Relaxed surfaces of AgAlO2 (R-3m)

Miller indices refer to the conventional cell with roughly a = 2.9 Å, c = 18.3 Å. A slab's termination, or an adsorbate's site, needn't be the most stable one. Unless it was free, the lattice is the bulk crystal's, which may come from another functional.

A (01-12) slab (3 Ag, 3 Al and 6 O atoms), relaxed in r2SCAN:
12
Lattice="2.8799 0 0 0 6.3515 0 0 0 20.3192" pbc="T T F"
O 0 3.077 7.291
Ag 0 5.143 7.66
Al 1.44 2.122 7.88
O 0 0.843 8.216
O 1.44 2.361 9.715
Al 0 1.217 10.16
Ag 1.44 4.393 10.16
O 1.44 0.073 10.605
O 0 1.591 12.103
Al 1.44 0.312 12.439
Ag 0 3.643 12.659
O 0 5.709 13.028

A (01-12) slab with Cl added as an adsorbate (6 Ag, 6 Al, 1 Cl and 12 O atoms, net moment 0.3 μB), relaxed in r2SCAN with the first 14 atoms held:
25
Lattice="5.7599 0 0 0 6.3515 0 0 0 20.3192" pbc="T T F"
O 0 3.077 6.041
O 2.88 3.077 6.041
Ag 0 5.143 6.41
Ag 2.88 5.143 6.41
Al 1.44 2.122 6.63
Al 4.32 2.122 6.63
O 0 0.843 6.966
O 2.88 0.843 6.966
O 1.44 2.361 8.465
O 4.32 2.361 8.465
Al 0 1.217 8.91
Al 2.88 1.217 8.91
Ag 1.44 4.393 8.91
Ag 4.32 4.393 8.91
O 4.32 0.055 9.304
O 1.44 0.077 9.374
O 2.932 1.602 10.778
O 5.708 1.602 10.778
Al 4.32 0.303 11.149
Al 1.44 0.446 11.354
Ag 2.888 3.624 11.463
Ag 5.752 3.624 11.463
O 2.889 5.697 11.716
O 5.751 5.697 11.715
Cl 1.44 1.937 13.263
